Relaxed structures: Cmcm Zr3AlN(001) on F-43m SiC(110)

4 cells of Zr3AlN(001) on 6 of SiC(110), with [1-10] along [1-10]; the film is strained by +4.9% and −1.3% in the plane and −1.2% along its normal. The learned potential PET-MAD placed the film on the substrate, for up to three pairs of terminations. DFT then relaxed up to 6 Å on each side of the interface, with the rest of the substrate held and the rest of the film rigid, and the same atoms of each slab alone.

The interface (12 Al, 72 C, 12 N, 72 Si and 36 Zr atoms), relaxed in r2SCAN+rVV10:
204
Lattice="-6.1523 0 0 -3.0762 -13.051 0 0 0 44.8" pbc="T T F"
C -6.155 -11.922 7.216
C -3.079 -11.922 7.216
C -6.155 -7.571 7.216
C -3.079 -7.571 7.216
C -6.155 -3.221 7.216
C -3.079 -3.221 7.216
Si -7.694 -11.099 7.453
Si -4.618 -11.099 7.453
Si -7.694 -6.748 7.453
Si -4.618 -6.748 7.453
Si -4.618 -2.398 7.453
Si -1.542 -2.398 7.453
Si -6.154 -13.048 8.685
Si -3.077 -13.048 8.685
C -7.692 -9.76 8.722
C -4.616 -9.76 8.722
Si -6.153 -8.698 8.685
Si -3.077 -8.698 8.685
C -4.616 -5.41 8.722
C -1.54 -5.41 8.722
Si -6.154 -4.348 8.685
Si -3.077 -4.348 8.685
C -4.616 -1.059 8.722
C -1.54 -1.059 8.722
C -6.154 -11.967 10.267
C -3.078 -11.967 10.267
Si -7.692 -10.878 10.293
Si -4.616 -10.878 10.293
C -6.154 -7.616 10.267
C -3.078 -7.616 10.267
Si -4.616 -6.528 10.293
Si -1.539 -6.528 10.293
C -6.154 -3.266 10.267
C -3.078 -3.266 10.267
Si -4.616 -2.177 10.293
Si -1.539 -2.177 10.293
Si -6.153 -13.049 11.807
Si -3.077 -13.049 11.807
C -7.692 -9.784 11.812
C -4.616 -9.784 11.812
Si -6.153 -8.698 11.807
Si -3.077 -8.698 11.807
C -4.616 -5.434 11.812
C -1.54 -5.434 11.812
Si -6.153 -4.348 11.807
Si -3.077 -4.348 11.807
C -4.616 -1.084 11.812
C -1.54 -1.084 11.812
C -6.152 -11.963 13.346
C -3.076 -11.963 13.346
Si -7.69 -10.876 13.346
Si -4.614 -10.876 13.346
C -6.152 -7.613 13.346
C -3.076 -7.613 13.346
Si -4.614 -6.526 13.346
Si -1.538 -6.526 13.346
C -6.152 -3.263 13.346
C -3.076 -3.263 13.346
Si -4.614 -2.175 13.346
Si -1.538 -2.175 13.346
C -7.69 -9.788 14.884
C -4.614 -9.788 14.884
Si -6.152 -8.701 14.884
Si -3.076 -8.701 14.884
C -4.614 -5.438 14.884
C -1.538 -5.438 14.884
Si -6.152 -4.35 14.884
Si -3.076 -4.35 14.884
C -4.614 -1.088 14.884
C -1.538 -1.088 14.884
Si -3.076 0 14.884
Si 0 0 14.884
C -6.152 -11.963 16.422
C -3.076 -11.963 16.422
Si -7.69 -10.876 16.422
Si -4.614 -10.876 16.422
C -6.152 -7.613 16.422
C -3.076 -7.613 16.422
Si -4.614 -6.526 16.422
Si -1.538 -6.526 16.422
C -6.152 -3.263 16.422
C -3.076 -3.263 16.422
Si -4.614 -2.175 16.422
Si -1.538 -2.175 16.422
C -7.69 -9.788 17.96
C -4.614 -9.788 17.96
Si -6.152 -8.701 17.96
Si -3.076 -8.701 17.96
C -4.614 -5.438 17.96
C -1.538 -5.438 17.96
Si -6.152 -4.35 17.96
Si -3.076 -4.35 17.96
C -4.614 -1.088 17.96
C -1.538 -1.088 17.96
Si -3.076 0 17.96
Si 0 0 17.96
C -6.152 -11.966 19.493
C -3.071 -11.969 19.485
Si -7.688 -10.876 19.502
Si -4.611 -10.883 19.488
C -6.147 -7.603 19.492
C -3.074 -7.601 19.482
Si -7.685 -6.52 19.501
Si -4.611 -6.516 19.508
C -6.15 -3.265 19.506
C -3.071 -3.27 19.514
Si -4.61 -2.181 19.515
Si -1.537 -2.175 19.514
C -7.688 -9.759 21.032
C -4.612 -9.786 21.008
Si -6.138 -8.7 21.011
Si -3.078 -8.694 20.998
Si -6.143 -0.009 21.014
Si -3.09 -0.002 21.027
C -1.522 -5.452 21.06
C -4.606 -5.439 21.075
Si -3.06 -4.358 21.061
Si -6.143 -4.346 21.05
C -4.606 -1.105 21.073
C -1.54 -1.086 21.067
C -6.206 -11.902 22.52
C -3.076 -11.894 22.477
Si -4.646 -10.876 22.538
C -3.069 -7.631 22.531
Si -7.717 -10.795 22.602
C -6.115 -7.651 22.563
Si -7.65 -6.574 22.596
Si -4.593 -6.544 22.629
C -3.043 -3.283 22.629
C -6.13 -3.243 22.589
Si -4.584 -2.183 22.666
Si -1.533 -2.152 22.659
Si -6.208 -12.963 24.024
Si -3.063 -12.967 23.978
Si -3.218 -8.745 24.029
Si -2.993 -4.545 24.039
C -4.65 -9.935 24.123
Si -6.117 -8.741 24.107
C -1.396 -5.55 24.142
Si -6.013 -4.392 24.06
C -1.569 -0.962 24.127
C -4.554 -5.533 24.223
C -4.638 -1.079 24.196
C -7.73 -9.748 24.27
Zr -8.774 -11.159 25.994
Zr -7.919 -7.89 26.006
Zr -6.459 -1.597 25.965
Zr -1.287 -4.705 26.221
Zr -5.506 -10.604 26.298
Zr -4.687 -7.28 26.291
Zr -4.126 -4.113 26.462
Zr -3.134 -0.799 26.45
N -4.403 -12.486 26.598
N -3.651 -9.291 26.619
N -2.949 -6.077 26.642
N -2.165 -2.716 26.599
Al -7.356 -11.741 28.495
Al -6.568 -8.49 28.511
Al -5.072 -1.96 28.529
Zr -3.968 -12.684 28.65
Al -5.851 -5.343 28.554
Zr -3.209 -9.422 28.654
Zr -2.512 -6.205 28.701
Zr -1.694 -2.894 28.681
Zr -5.551 -10.533 30.476
Zr -4.785 -7.293 30.5
Zr -4.028 -4.005 30.471
Zr -3.241 -0.733 30.461
N -4.503 -12.544 30.885
N -3.735 -9.281 30.885
N -2.965 -6.018 30.885
N -2.196 -2.755 30.885
Zr -2.675 -11.305 31.281
Zr -1.906 -8.042 31.281
Zr -1.137 -4.78 31.281
Zr -0.367 -1.517 31.281
Zr -5.037 -12.382 33.102
Al -6.931 -10.094 33.082
Zr -4.268 -9.12 33.102
Al -6.162 -6.831 33.082
Zr -3.499 -5.857 33.102
Al -5.393 -3.568 33.082
Zr -2.73 -2.594 33.102
Al -4.624 -0.306 33.082
Zr -2.669 -11.3 34.917
Zr -1.9 -8.037 34.917
Zr -1.131 -4.775 34.917
Zr -0.362 -1.512 34.917
N -4.491 -12.552 35.283
N -3.722 -9.289 35.283
N -2.953 -6.026 35.283
N -2.184 -2.764 35.283
Zr -5.584 -10.523 35.691
Zr -4.815 -7.261 35.691
Zr -4.046 -3.998 35.691
Zr -3.277 -0.735 35.691
Zr -4.01 -12.718 37.404
Zr -3.24 -9.455 37.404
Zr -2.471 -6.192 37.404
Zr -1.702 -2.929 37.404
Al -7.416 -11.745 37.575
Al -6.647 -8.482 37.575
Al -5.878 -5.219 37.575
Al -5.109 -1.956 37.575

The strained slab of Cmcm Zr3AlN(001) alone (12 Al, 12 N and 36 Zr atoms), relaxed in r2SCAN+rVV10:
60
Lattice="-6.1523 0 0 -3.0762 -13.051 0 0 0 25.6" pbc="T T F"
Zr -8.747 -11.289 7.091
Zr -7.977 -8.026 7.091
Zr -7.209 -4.763 7.091
Zr -6.439 -1.5 7.091
N -4.385 -12.553 7.304
N -3.616 -9.291 7.304
N -2.848 -6.027 7.304
N -2.078 -2.765 7.304
Zr -5.436 -10.565 7.767
Zr -4.667 -7.303 7.766
Zr -3.898 -4.039 7.767
Zr -3.128 -0.777 7.766
Zr -3.902 -12.726 9.604
Al -7.369 -11.759 9.569
Zr -3.132 -9.464 9.604
Al -6.6 -8.494 9.569
Zr -2.364 -6.201 9.604
Al -5.831 -5.233 9.569
Zr -1.594 -2.938 9.604
Al -5.062 -1.969 9.57
Zr -5.51 -10.543 11.421
Zr -4.741 -7.281 11.421
Zr -3.972 -4.018 11.421
Zr -3.203 -0.755 11.421
N -4.453 -12.553 11.812
N -3.684 -9.29 11.812
N -2.915 -6.027 11.812
N -2.146 -2.765 11.812
Zr -8.776 -11.315 12.208
Zr -8.007 -8.052 12.208
Zr -7.238 -4.789 12.208
Zr -6.469 -1.526 12.208
Zr -4.987 -12.392 14.029
Al -6.88 -10.103 14.009
Zr -4.218 -9.129 14.029
Al -6.111 -6.84 14.009
Zr -3.449 -5.866 14.029
Al -5.342 -3.578 14.009
Zr -2.68 -2.603 14.029
Al -4.573 -0.315 14.009
Zr -8.771 -11.309 15.844
Zr -8.002 -8.047 15.844
Zr -7.233 -4.784 15.844
Zr -6.464 -1.521 15.844
N -4.44 -12.561 16.21
N -3.671 -9.298 16.21
N -2.902 -6.036 16.21
N -2.133 -2.773 16.21
Zr -5.534 -10.533 16.617
Zr -4.764 -7.27 16.617
Zr -3.996 -4.007 16.617
Zr -3.226 -0.744 16.617
Zr -3.959 -12.727 18.331
Zr -3.19 -9.464 18.331
Zr -2.421 -6.202 18.331
Zr -1.652 -2.939 18.331
Al -7.365 -11.754 18.502
Al -6.596 -8.491 18.502
Al -5.827 -5.228 18.502
Al -5.058 -1.966 18.502

The interface (12 Al, 72 C, 12 N, 72 Si and 36 Zr atoms), relaxed in r2SCAN+rVV10:
204
Lattice="-6.1523 0 0 -3.0762 -13.051 0 0 0 44.8" pbc="T T F"
C -6.155 -11.922 7.273
C -3.079 -11.922 7.273
C -6.155 -7.571 7.273
C -3.079 -7.571 7.273
C -6.155 -3.221 7.273
C -3.079 -3.221 7.273
Si -7.694 -11.099 7.51
Si -4.618 -11.099 7.51
Si -7.694 -6.748 7.51
Si -4.618 -6.748 7.51
Si -4.618 -2.398 7.51
Si -1.542 -2.398 7.51
Si -6.154 -13.048 8.742
Si -3.077 -13.048 8.742
Si -6.153 -8.698 8.742
Si -3.077 -8.698 8.742
Si -6.154 -4.348 8.742
Si -3.077 -4.348 8.742
C -7.692 -9.76 8.78
C -4.616 -9.76 8.78
C -4.616 -5.41 8.78
C -1.54 -5.41 8.78
C -4.616 -1.059 8.78
C -1.54 -1.059 8.78
C -6.154 -11.967 10.324
C -3.078 -11.967 10.324
C -6.154 -7.616 10.324
C -3.078 -7.616 10.324
C -6.154 -3.266 10.324
C -3.078 -3.266 10.324
Si -7.692 -10.878 10.35
Si -4.616 -10.878 10.35
Si -4.616 -6.528 10.35
Si -1.539 -6.528 10.35
Si -4.616 -2.177 10.35
Si -1.539 -2.177 10.35
Si -6.153 -13.049 11.865
Si -3.077 -13.049 11.865
C -7.692 -9.784 11.869
C -4.616 -9.784 11.869
Si -6.153 -8.698 11.865
Si -3.077 -8.698 11.865
C -4.616 -5.434 11.869
C -1.54 -5.434 11.869
Si -6.153 -4.348 11.865
Si -3.077 -4.348 11.865
C -4.616 -1.084 11.869
C -1.54 -1.084 11.869
C -6.152 -11.963 13.403
C -3.076 -11.963 13.403
Si -7.69 -10.876 13.403
Si -4.614 -10.876 13.403
C -6.152 -7.613 13.403
C -3.076 -7.613 13.403
Si -4.614 -6.526 13.403
Si -1.538 -6.526 13.403
C -6.152 -3.263 13.403
C -3.076 -3.263 13.403
Si -4.614 -2.175 13.403
Si -1.538 -2.175 13.403
C -7.69 -9.788 14.941
C -4.614 -9.788 14.941
Si -6.152 -8.701 14.941
Si -3.076 -8.701 14.941
C -4.614 -5.438 14.941
C -1.538 -5.438 14.941
Si -6.152 -4.35 14.941
Si -3.076 -4.35 14.941
C -4.614 -1.088 14.941
C -1.538 -1.088 14.941
Si -3.076 0 14.941
Si 0 0 14.941
C -6.152 -11.963 16.48
C -3.076 -11.963 16.48
Si -7.69 -10.876 16.48
Si -4.614 -10.876 16.48
C -6.152 -7.613 16.48
C -3.076 -7.613 16.48
Si -4.614 -6.526 16.48
Si -1.538 -6.526 16.48
C -6.152 -3.263 16.48
C -3.076 -3.263 16.48
Si -4.614 -2.175 16.48
Si -1.538 -2.175 16.48
C -7.69 -9.788 18.018
C -4.614 -9.788 18.018
Si -6.152 -8.701 18.018
Si -3.076 -8.701 18.018
C -4.614 -5.438 18.018
C -1.538 -5.438 18.018
Si -6.152 -4.35 18.018
Si -3.076 -4.35 18.018
C -4.614 -1.088 18.018
C -1.538 -1.088 18.018
Si -3.076 0 18.018
Si 0 0 18.018
C -6.153 -3.26 19.546
C -3.074 -3.258 19.549
C -6.153 -11.959 19.558
C -3.077 -11.959 19.564
Si -7.691 -10.874 19.565
Si -4.614 -10.875 19.567
C -6.152 -7.619 19.554
C -3.077 -7.622 19.556
Si -4.613 -6.534 19.552
Si -1.54 -6.535 19.558
Si -4.614 -2.171 19.551
Si -1.537 -2.166 19.561
Si -6.157 -13.042 21.099
Si -3.075 -13.039 21.111
C -7.688 -9.791 21.115
C -4.613 -9.796 21.126
Si -6.147 -8.71 21.089
Si -3.071 -8.708 21.099
C -1.539 -5.454 21.1
C -4.61 -5.447 21.086
Si -6.158 -4.365 21.063
Si -3.079 -4.36 21.071
C -4.618 -1.077 21.081
C -1.542 -1.073 21.105
C -6.114 -7.596 22.609
C -3.055 -7.625 22.634
Si -4.584 -6.533 22.635
C -6.185 -3.252 22.566
C -3.101 -3.254 22.589
Si -4.651 -2.179 22.601
Si -1.573 -2.177 22.641
C -6.162 -11.952 22.656
C -3.073 -11.94 22.674
Si -4.607 -10.889 22.687
Si -7.673 -10.839 22.697
Si -7.679 -6.523 22.674
Si -6.132 -4.402 24.013
Si -3.1 -4.423 24.038
Si -6.009 -8.691 24.122
C -4.622 -5.42 24.11
C -4.726 -1.126 24.111
Si -3.004 -8.714 24.183
C -1.528 -5.456 24.237
C -1.624 -1.173 24.183
Si -0.087 -0.059 24.181
Si -3.209 -0.043 24.158
C -4.529 -9.862 24.289
C -7.566 -9.727 24.261
Al -5.087 -2.125 25.785
Al -3.509 -11.221 25.978
Zr -7.482 -7.266 26.018
Zr -6.365 -10.662 26.109
Al -4.751 -5.108 26.107
Zr -1.53 -4.001 26.219
Al -4.4 -8.007 26.262
Zr -1.942 -0.652 26.349
Zr -7.772 -12.747 27.978
Zr -2.426 -9.447 28.122
Zr -3.832 -2.936 28.116
Zr -3.081 -6.158 28.194
N -6.737 -10.712 28.369
N -7.468 -7.473 28.385
N -1.988 -4.151 28.443
N -2.815 -0.906 28.473
Zr -6.343 -5.488 28.614
Zr -5.688 -8.726 28.711
Zr -4.891 -11.912 28.765
Zr -0.944 -2.146 28.789
Zr -7.214 -10.871 30.63
Al -3.746 -9.885 30.626
Zr -7.932 -7.601 30.649
Al -4.515 -6.663 30.628
Zr -2.504 -4.332 30.641
Al -5.239 -3.441 30.621
Zr -3.361 -1.072 30.638
Al -6.012 -0.072 30.617
Zr -4.84 -11.954 32.464
Zr -5.609 -8.691 32.464
Zr -6.379 -5.428 32.464
Zr -0.995 -2.165 32.464
N -6.668 -10.712 32.853
N -7.437 -7.45 32.853
N -2.054 -4.187 32.853
N -2.823 -0.924 32.853
Zr -7.726 -12.73 33.256
Zr -2.342 -9.467 33.256
Zr -3.111 -6.205 33.256
Zr -3.881 -2.942 33.256
Zr -6.117 -10.541 35.043
Zr -6.886 -7.279 35.043
Zr -1.502 -4.016 35.043
Zr -2.271 -0.753 35.043
Al -3.434 -11.516 35.107
Al -4.203 -8.254 35.107
Al -4.972 -4.991 35.107
Al -5.741 -1.728 35.107
Zr -7.649 -12.718 36.897
Zr -2.265 -9.455 36.897
Zr -3.034 -6.192 36.897
Zr -3.803 -2.93 36.897
N -6.572 -10.697 37.356
N -7.341 -7.434 37.356
N -1.958 -4.171 37.356
N -2.727 -0.909 37.356
Zr -4.82 -11.967 37.57
Zr -5.589 -8.705 37.57
Zr -6.358 -5.442 37.57
Zr -0.975 -2.179 37.57

The strained slab of Cmcm Zr3AlN(001) alone (12 Al, 12 N and 36 Zr atoms), relaxed in r2SCAN+rVV10:
60
Lattice="-6.1523 0 0 -3.0762 -13.051 0 0 0 25.6" pbc="T T F"
Al -3.471 -11.543 7.085
Al -4.239 -8.286 7.085
Al -5.009 -5.019 7.085
Al -5.777 -1.761 7.085
Zr -6.191 -10.57 7.246
Zr -6.958 -7.303 7.247
Zr -1.577 -4.044 7.246
Zr -2.343 -0.778 7.247
Zr -7.751 -12.76 8.966
Zr -2.366 -9.496 8.967
Zr -3.136 -6.234 8.966
Zr -3.904 -2.971 8.967
N -6.654 -10.726 9.376
N -7.422 -7.463 9.376
N -2.039 -4.201 9.376
N -2.808 -0.938 9.376
Zr -4.838 -11.979 9.767
Zr -5.607 -8.717 9.767
Zr -6.376 -5.454 9.767
Zr -0.993 -2.191 9.767
Zr -7.187 -10.895 11.575
Al -3.69 -9.918 11.572
Zr -1.804 -7.633 11.575
Al -4.459 -6.655 11.572
Zr -2.573 -4.37 11.575
Al -5.228 -3.392 11.572
Zr -3.342 -1.107 11.575
Al -5.997 -0.129 11.572
Zr -4.831 -11.973 13.394
Zr -5.601 -8.71 13.394
Zr -6.37 -5.447 13.394
Zr -0.986 -2.184 13.394
N -6.659 -10.731 13.783
N -7.428 -7.468 13.783
N -2.045 -4.206 13.783
N -2.814 -0.943 13.783
Zr -7.717 -12.749 14.185
Zr -2.333 -9.486 14.185
Zr -3.103 -6.223 14.185
Zr -3.871 -2.961 14.185
Al -3.425 -11.535 16.037
Zr -6.107 -10.56 15.973
Al -4.194 -8.273 16.037
Zr -6.877 -7.297 15.973
Al -4.963 -5.01 16.037
Zr -1.493 -4.035 15.973
Al -5.732 -1.747 16.037
Zr -2.262 -0.772 15.973
Zr -7.639 -12.737 17.826
Zr -2.256 -9.474 17.826
Zr -3.025 -6.211 17.826
Zr -3.794 -2.948 17.826
N -6.563 -10.716 18.285
N -7.332 -7.453 18.285
N -1.949 -4.19 18.285
N -2.718 -0.927 18.285
Zr -4.811 -11.986 18.499
Zr -5.58 -8.724 18.499
Zr -6.349 -5.461 18.499
Zr -0.966 -2.198 18.499
